Relaxed point defects in Nb9VO25 (I-4)

Each is one defect in a periodic cell, named by the atoms that it adds and removes. Nearby atoms may have rearranged, and its site needn't be the most stable one. Unless it was free, the lattice is the bulk crystal's, which may come from another functional.

V in place of one O atom (Nb27O74V4, charge +4, atomic moments summing to 1 μB), loosely relaxed in r2SCAN:
105
Lattice="0 0 -11.4544 7.895 -7.895 -5.7272 -7.895 -7.895 -5.7272" pbc="T T T"
O -0.192 -11.253 -19.328
O 0.695 -13.904 -19.084
Nb 1.698 -12.375 -19.092
O -2.76 -12.435 -19.039
Nb -2.036 -10.758 -19.014
O 4.4 -10.719 -17.306
O 0.85 -9.002 -17.3
O 1.706 -11.813 -17.222
O -2.291 -10.337 -17.153
Nb 2.707 -9.841 -17.182
Nb -4.467 -9.489 -17.153
O -6.073 -8.681 -17.145
O 3.463 -8.145 -17.143
Nb 7.841 -7.885 -17.075
O 0.707 -13.941 -15.253
Nb 1.603 -12.367 -15.283
O -0.149 -11.286 -15.295
Nb -1.804 -10.575 -15.262
O 2.452 -10.247 -15.281
O -3.942 -9.651 -15.251
O -1.184 -8.643 -15.279
O 3.939 -6.113 -15.309
O -2.361 -5.645 -15.289
O -2.748 -12.301 -15.185
O -7.822 -7.855 -15.236
O 1.17 -7.053 -15.183
V -0.006 -7.893 -14.277
O -4.485 -5.124 -13.558
O 1.742 -11.83 -13.359
Nb -4.458 -9.442 -13.378
O 0.758 -9.118 -13.365
O -6.077 -8.66 -13.381
O 3.361 -8.068 -13.368
Nb 4.348 -6.369 -13.377
O 2.321 -5.407 -13.382
O -1.76 -4 -13.39
O 4.408 -10.661 -13.303
O -2.24 -10.225 -13.349
Nb 2.689 -9.78 -13.344
O -3.481 -7.699 -13.294
O 5.997 -7.164 -13.339
Nb -2.686 -6.053 -13.34
Nb 7.836 -7.884 -13.242
O -0.832 -6.778 -13.242
O -2.905 -12.404 -11.592
O 0.795 -13.964 -11.486
Nb 1.74 -12.408 -11.508
Nb -2.066 -10.826 -11.531
O 3.929 -6.089 -11.468
O -2.603 -5.516 -11.482
Nb 1.842 -5.05 -11.515
O 0.146 -4.4 -11.498
Nb -1.681 -3.448 -11.46
O 2.835 -3.407 -11.486
O 2.396 -10.189 -11.425
O -3.83 -9.654 -11.442
O -7.753 -7.877 -11.41
O -0.872 -1.796 -11.444
O -0.246 -11.448 -11.301
O 1.334 -7.018 -11.184
O -0.477 -8.958 -10.6
V 0.352 -7.578 -9.924
O -0.884 -6.438 -9.65
O 1.61 -11.657 -9.58
O 4.486 -10.814 -9.584
O -2.155 -10.509 -9.556
V -0.025 -10.501 -9.649
O 3.454 -8.038 -9.571
Nb 4.42 -6.148 -9.567
O 2.377 -5.254 -9.557
O -4.526 -5.119 -9.6
O -1.868 -3.905 -9.562
Nb 2.967 -9.777 -9.546
Nb -4.479 -9.518 -9.55
O -6.076 -8.721 -9.547
O -3.407 -7.771 -9.545
O 6.02 -7.092 -9.521
Nb -2.824 -6.046 -9.535
Nb 7.793 -7.897 -9.431
O 1.094 -7.206 -8.106
O -1.113 -8.769 -7.754
O 2.433 -10.195 -7.695
O -3.875 -9.711 -7.654
O 3.842 -6.166 -7.662
Nb 1.858 -5.017 -7.684
O 0.134 -4.448 -7.707
O -7.753 -7.937 -7.607
O -2.589 -5.54 -7.645
Nb -1.693 -3.443 -7.65
O -0.813 -1.826 -7.622
O 2.777 -3.391 -7.51
V 0.028 -7.911 -6.862
O -0.75 -6.683 -5.944
O -3.403 -7.752 -5.776
O 6.049 -7.052 -5.795
Nb 4.325 -6.435 -5.783
O 2.227 -5.573 -5.79
Nb -2.654 -6.093 -5.726
O -1.751 -4.008 -5.744
O -4.433 -5.139 -5.614
Nb 1.896 -5.147 -3.884
O 0.232 -4.407 -3.855
O 2.872 -3.473 -3.888
Nb -1.547 -3.526 -3.837
O -0.847 -1.827 -3.839

V in place of one O atom (Nb27O74V4, charge +6, atomic moments summing to 0.9 μB), loosely relaxed in r2SCAN:
105
Lattice="0 0 -11.4544 7.895 -7.895 -5.7272 -7.895 -7.895 -5.7272" pbc="T T T"
O -0.228 -11.284 -19.353
O -2.818 -12.369 -19.188
O 0.706 -13.933 -19.098
Nb 1.689 -12.411 -19.103
Nb -2.073 -10.711 -19.012
O 0.796 -9.099 -17.28
O 1.716 -11.882 -17.226
O 4.384 -10.746 -17.233
O -2.341 -10.413 -17.163
Nb 2.664 -9.899 -17.193
Nb -4.482 -9.416 -17.157
O -6.081 -8.61 -17.166
O 3.356 -8.179 -17.191
Nb 7.81 -7.855 -17.058
O 0.661 -13.955 -15.256
Nb 1.614 -12.422 -15.288
O -0.179 -11.384 -15.332
Nb -1.8 -10.626 -15.288
O 2.396 -10.285 -15.293
O -3.935 -9.59 -15.276
O -1.15 -8.73 -15.298
O 3.907 -6.161 -15.321
O -2.434 -5.589 -15.3
O -2.823 -12.349 -15.2
O -7.82 -7.83 -15.234
O 1.19 -7.054 -15.184
V 0.008 -7.907 -14.31
O -4.49 -5.134 -13.592
O 1.694 -11.841 -13.39
O 4.362 -10.747 -13.44
O -2.26 -10.284 -13.383
Nb 2.674 -9.772 -13.372
Nb -4.471 -9.426 -13.417
O -6.12 -8.727 -13.372
O 3.408 -8.088 -13.367
Nb 4.348 -6.348 -13.38
Nb -2.7 -6.051 -13.357
O 2.357 -5.34 -13.419
O -1.834 -3.972 -13.408
O 0.768 -9.098 -13.335
O -3.496 -7.704 -13.278
O 6.015 -7.071 -13.308
O -0.862 -6.776 -13.338
Nb 7.81 -7.904 -13.232
O -2.857 -12.517 -11.552
Nb -2.159 -10.892 -11.593
Nb 1.841 -4.956 -11.597
O 0.135 -4.36 -11.641
O 0.62 -13.865 -11.479
Nb 1.711 -12.403 -11.544
O 2.501 -10.275 -11.465
O -3.847 -9.71 -11.464
O 3.887 -6.042 -11.473
O -2.546 -5.55 -11.483
Nb -1.688 -3.428 -11.47
O -7.786 -7.873 -11.408
O 1.261 -6.976 -11.429
O 2.821 -3.369 -11.379
O -0.87 -1.793 -11.415
O -0.248 -11.186 -11.342
V 0.882 -7.153 -9.801
O 0.742 -9.022 -9.68
O -0.695 -6.642 -9.714
O 1.543 -11.66 -9.607
V -0.063 -10.528 -9.607
O 4.604 -10.467 -9.577
O -1.981 -10.339 -9.632
Nb 2.932 -9.772 -9.573
Nb -4.497 -9.457 -9.568
O -6.05 -8.603 -9.554
O 3.109 -7.936 -9.606
O -3.289 -7.811 -9.608
Nb 4.401 -6.199 -9.569
Nb -2.777 -6.058 -9.566
O 2.007 -5.503 -9.584
O -4.507 -5.248 -9.564
O -1.763 -4.014 -9.58
O 5.916 -7.234 -9.536
Nb 7.765 -7.919 -9.42
O 1.123 -7.075 -7.809
O 2.45 -10.261 -7.716
O -3.907 -9.7 -7.676
O 3.803 -6.164 -7.686
O -2.478 -5.601 -7.673
Nb -1.738 -3.439 -7.671
O 2.859 -3.431 -7.667
O -0.922 -1.788 -7.657
O -1.195 -8.734 -7.611
O -7.786 -7.91 -7.604
Nb 1.827 -4.984 -7.601
O 0.138 -4.353 -7.561
V -0.018 -7.912 -6.735
O -3.384 -7.752 -5.789
O 5.97 -7.167 -5.805
O -0.769 -6.694 -5.777
Nb 4.267 -6.515 -5.791
O 2.264 -5.506 -5.764
Nb -2.66 -6.073 -5.736
O -4.499 -5.211 -5.672
O -1.858 -3.978 -5.748
Nb 1.901 -5.106 -3.879
O 0.198 -4.452 -3.867
O 2.847 -3.417 -3.914
Nb -1.54 -3.527 -3.844
O -0.682 -1.897 -3.842

One interstitial V atom (Nb54O150V7, charge +4, atomic moments summing to 0.9 μB), loosely relaxed in r2SCAN:
211
Lattice="7.895 7.895 9.5453 -7.895 7.895 9.5453 0 -15.7901 3.8181" pbc="T T T"
O 0.042 -0.078 1.848
Nb 0.016 -0.012 3.674
O -1.867 0.739 3.706
O -0.152 -11.361 3.805
O 0.156 -4.472 3.85
Nb -1.602 -3.476 3.805
O -0.741 -1.864 3.829
O 0.719 1.862 3.79
O -1.165 -8.693 3.855
O 1.215 -7.082 3.907
O 1.857 -0.738 3.889
V 0.012 -7.884 4.82
O 1.777 -11.808 5.748
O 0.801 -9.097 5.736
O -0.823 -6.686 5.731
O 2.365 -5.384 5.738
O -1.797 -3.942 5.725
O -0.138 0.088 5.673
O -3.968 1.814 5.748
O 1.81 3.954 5.747
Nb -2.743 -6.042 5.753
Nb 0.051 0.028 7.491
Nb -1.893 -10.633 7.619
O 3.937 -6.096 7.647
O -2.504 -5.491 7.634
Nb 1.871 -5.191 7.622
O 0.163 -4.527 7.621
Nb -1.509 -3.454 7.621
O -3.278 -2.525 7.598
O -0.571 -1.893 7.589
Nb 3.455 -1.673 7.63
O 1.907 -0.652 7.575
O 4.576 0.109 7.635
O -1.937 0.611 7.638
Nb -3.44 1.62 7.646
Nb 5.153 1.815 7.638
O 3.447 2.669 7.649
O -0.143 4.445 7.607
Nb -1.83 5.118 7.617
O 2.515 5.558 7.646
O -3.899 6.171 7.636
O -2.763 -12.363 7.651
Nb 1.531 -12.289 7.656
O -0.175 -11.292 7.656
O 2.509 -10.242 7.656
O -1.203 -8.705 7.694
O 1.205 -7.093 7.662
O 2.691 -3.392 7.681
O -4.781 -0.059 7.721
O 0.729 1.884 7.667
O -2.753 3.379 7.684
Nb 1.671 3.47 7.66
V 0.001 -7.898 8.6
O 7.029 6.09 9.421
Nb -4.391 -9.414 9.547
O 0.831 -9.092 9.521
O -3.366 -7.704 9.544
O -0.797 -6.671 9.498
O 2.368 -5.402 9.543
O -4.48 -5.157 9.535
O -1.793 -3.906 9.526
Nb 6.072 -2.763 9.51
O 3.995 -1.782 9.539
O -0.101 -0.002 9.478
O -4.027 1.775 9.549
O 5.53 2.251 9.524
Nb 6.215 4.437 9.525
O -5.011 4.492 9.49
O -2.313 5.41 9.528
Nb -4.397 6.375 9.537
O 0.824 6.702 9.473
O -6.072 7.07 9.536
O 4.51 -10.648 9.563
O -2.348 -10.4 9.555
Nb 2.76 -9.717 9.58
O 3.445 -8.046 9.56
Nb 4.458 -6.239 9.561
Nb -2.721 -5.992 9.554
O 5.22 -4.493 9.591
O -5.37 -2.338 9.557
Nb -5.985 2.942 9.612
O 1.783 4 9.551
O 4.427 5.059 9.562
Nb 2.759 6.097 9.576
O 3.501 7.738 9.56
Nb 0.052 -0.001 11.306
O -1.187 -8.725 11.448
O 1.189 -7.076 11.449
O -2.454 -5.519 11.442
Nb 1.812 -5.16 11.42
O 0.158 -4.426 11.388
O 5.587 -2.473 11.448
Nb 3.47 -1.694 11.438
O -7.093 -1.176 11.417
O 1.851 -0.78 11.403
O -1.842 0.778 11.413
Nb -3.458 1.595 11.445
O 0.81 1.854 11.396
O 3.447 2.837 11.419
O -2.824 3.415 11.438
Nb -1.888 5.068 11.424
O -3.918 6.133 11.447
O -1.189 7.059 11.391
O 1.235 8.695 11.374
O 3.919 -6.105 11.456
O -6.137 -3.944 11.455
Nb -1.652 -3.414 11.464
O 2.775 -3.432 11.472
O -3.431 -2.754 11.475
Nb -5.152 -1.859 11.495
O -0.76 -1.815 11.512
O -4.485 -0.17 11.466
O 4.428 0.183 11.476
O 7.092 1.206 11.516
Nb 5.102 1.854 11.474
O -5.61 2.447 11.472
Nb 1.639 3.484 11.456
O 6.115 3.933 11.452
O -0.183 4.435 11.452
O 2.387 5.661 11.487
V -0.009 7.928 12.209
V -0.005 -7.904 12.37
O 6.082 -7.04 13.326
O -0.808 -6.716 13.318
O 2.325 -5.387 13.342
Nb 6.099 -2.711 13.337
O -0.037 0.137 13.295
O -5.145 4.475 13.33
O -2.334 5.385 13.35
O -0.787 9.088 13.347
Nb 4.446 9.539 13.345
O -3.436 -7.679 13.365
Nb 4.45 -6.168 13.357
O -7.06 -6.082 13.439
Nb -2.712 -5.992 13.371
O -4.419 -5.074 13.351
Nb -6.224 -4.464 13.383
O 5.105 -4.413 13.395
O -1.741 -3.978 13.364
O -5.437 -2.328 13.375
O 3.997 -1.753 13.358
O -3.971 1.758 13.366
O 5.397 2.339 13.37
Nb -6.041 2.756 13.373
O 1.763 4.025 13.365
O 4.479 5.18 13.351
Nb 2.826 6.042 13.391
Nb -4.431 6.25 13.366
O 3.394 7.764 13.396
O -3.421 8.062 13.353
Nb -2.901 9.811 13.352
O 2.315 10.384 13.352
O -4.536 10.662 13.353
O 0.69 6.957 13.496
V -0.214 8.102 14.824
Nb 0.034 0.027 15.123
Nb 1.856 -5.091 15.231
O -3.412 -2.732 15.231
O -0.699 -1.852 15.203
Nb 3.475 -1.624 15.242
O 1.871 -0.722 15.189
O 3.417 2.786 15.237
Nb 1.929 10.796 15.218
O 0.169 11.242 15.164
O 3.9 -6.097 15.27
O -2.445 -5.572 15.278
O 0.15 -4.491 15.281
Nb -1.638 -3.419 15.275
O 2.745 -3.394 15.28
O 5.567 -2.461 15.271
Nb -5.159 -1.866 15.312
O -4.51 -0.16 15.322
O 4.455 0.179 15.336
O -1.867 0.681 15.286
Nb -3.465 1.554 15.269
O 0.73 1.889 15.332
O -2.738 3.349 15.272
Nb 1.662 3.476 15.276
O -0.144 4.516 15.274
Nb -1.883 5.02 15.254
O 2.463 5.611 15.284
O -3.936 6.058 15.27
O -1.41 7.05 15.269
O -2.442 10.178 15.25
Nb -1.643 12.325 15.274
O 1.437 8.656 15.401
O 2.758 12.44 15.389
O -0.579 8.991 16.841
O -0.005 -0.063 17.119
O -1.805 -3.963 17.174
O 3.967 -1.793 17.185
O 1.85 4.045 17.179
O -2.342 5.373 17.18
Nb 2.871 5.956 17.213
O 0.814 6.764 17.179
V 1.02 8.421 17.217
O 2.125 10.258 17.213
O -1.725 11.74 17.175
Nb -0.021 -0.018 18.949
O 1.891 -0.679 19.035
O 0.699 1.887 18.982
O -0.112 4.548 19.027
O 1.094 8.773 19.033
O -1.862 0.698 19.107
Nb 1.648 3.442 19.1
O -0.674 -1.894 19.153
O -1.25 7.149 19.183
O 0.204 11.457 19.177
V -0.072 7.905 20.118
O 0.146 0.105 20.936
Nb -0.043 0.001 22.754
